Relaxed surfaces of DyTiO3Cl (C2/m)

Miller indices refer to the conventional cell with roughly a = 9.8 Å, b = 3.9 Å, c = 9.9 Å, beta = 106.8°. A slab's termination, or an adsorbate's site, needn't be the most stable one. Unless it was free, the lattice is the bulk crystal's, which may come from another functional.

A (001) slab (4 Cl, 4 Dy, 12 O and 4 Ti atoms), relaxed in r2SCAN:
24
Lattice="3.8858 0 0 -1.9429 4.8784 0 0 0 32.3468" pbc="T T F"
Cl 1.943 3.683 7.435
Dy 1.943 0.404 8.706
O 0 1.332 9.115
O 0 3.865 10.307
Ti 0 2.086 10.798
O 1.943 1.615 10.85
O 0 0.407 12.078
Ti 0 4.813 12.137
O 0 3.052 12.639
O 1.943 0.75 13.807
Dy 0 1.59 14.251
Cl 1.943 3.505 15.272
Cl 0 1.374 17.075
Dy 1.943 3.288 18.096
O 0 4.128 18.539
O 1.943 1.827 19.707
Ti 1.943 0.065 20.21
O 1.943 4.472 20.269
Ti 1.943 2.792 21.549
O 0 3.263 21.496
O 1.943 1.013 22.04
O 1.943 3.546 23.232
Dy 0 4.474 23.64
Cl 0 1.195 24.911

A (001) slab (6 Cl, 6 Dy, 18 O and 6 Ti atoms), relaxed in r2SCAN with the first 14 atoms held:
36
Lattice="3.8858 0 0 -1.9429 4.8784 0 0 0 41.7504" pbc="T T F"
Cl 1.943 3.505 15.273
Cl 0 1.373 17.074
Dy 1.943 3.287 18.096
O 0 4.125 18.541
O 1.943 1.819 19.707
Ti 1.943 0.053 20.217
O 1.943 4.462 20.265
Ti 1.943 2.769 21.534
O 0 3.238 21.486
O 1.943 1.003 22.044
O 1.943 3.575 23.21
Dy 0 4.414 23.655
Cl 0 1.449 24.677
Cl 0 4.195 26.477
Cl 1.943 3.683 7.435
Dy 1.943 0.404 8.706
O 0 1.332 9.115
O 0 3.865 10.307
Ti 0 2.086 10.798
O 1.943 1.615 10.85
O 0 0.407 12.078
Ti 0 4.813 12.137
O 0 3.052 12.639
O 1.943 0.75 13.807
Dy 0 1.59 14.251
Dy 0 1.232 27.499
O 1.943 2.072 27.943
O 1.943 4.649 29.111
Ti 1.943 2.887 29.613
O 0 2.415 29.673
O 1.943 1.207 30.9
Ti 0 0.736 30.953
O 1.943 3.835 31.443
O 0 1.49 32.636
Dy 1.943 2.418 33.044
Cl 0 4.017 34.315

A (001) slab (4 Cl, 4 Dy, 12 O and 4 Ti atoms), relaxed in r2SCAN+rVV10:
24
Lattice="3.8769 0 0 -1.9385 4.8606 0 0 0 32.2031" pbc="T T F"
Cl 1.938 3.612 7.434
Dy 1.938 0.392 8.665
O 0 1.312 9.073
O 0 3.842 10.267
O 1.938 1.601 10.81
Ti 0 2.065 10.757
O 0 0.387 12.033
Ti 0 4.782 12.09
O 0 3.022 12.593
O 1.938 0.729 13.764
Dy 0 1.566 14.205
Cl 1.938 3.492 15.195
Cl 0 1.368 17.008
Dy 1.938 3.295 17.998
O 0 4.132 18.439
O 1.938 1.839 19.61
Ti 1.938 0.079 20.113
O 1.938 4.474 20.17
Ti 1.938 2.796 21.446
O 0 3.26 21.393
O 1.938 1.018 21.936
O 1.938 3.549 23.13
Dy 0 4.469 23.538
Cl 0 1.248 24.769

A (001) slab (6 Cl, 6 Dy, 18 O and 6 Ti atoms), relaxed in r2SCAN+rVV10 with the first 14 atoms held:
36
Lattice="3.8769 0 0 -1.9385 4.8606 0 0 0 41.5421" pbc="T T F"
Cl 1.938 3.494 15.194
Cl 0 1.367 17.009
Dy 1.938 3.296 17.995
O 0 4.13 18.438
O 1.938 1.834 19.605
Ti 1.938 0.07 20.117
O 1.938 4.469 20.163
Ti 1.938 2.776 21.425
O 0 3.237 21.379
O 1.938 1.012 21.937
O 1.938 3.576 23.105
Dy 0 4.41 23.547
Cl 0 1.479 24.533
Cl 0 4.213 26.348
Cl 1.938 3.612 7.434
Dy 1.938 0.392 8.665
O 0 1.312 9.073
O 0 3.842 10.267
O 1.938 1.601 10.81
Ti 0 2.065 10.757
O 0 0.387 12.033
Ti 0 4.782 12.09
O 0 3.022 12.593
O 1.938 0.729 13.764
Dy 0 1.566 14.205
Dy 0 1.28 27.337
O 1.938 2.117 27.778
O 1.938 4.685 28.949
O 0 2.459 29.509
Ti 1.938 2.925 29.452
O 1.938 1.245 30.732
Ti 0 0.781 30.785
O 1.938 3.864 31.275
O 0 1.534 32.469
Dy 1.938 2.454 32.877
Cl 0 4.094 34.108
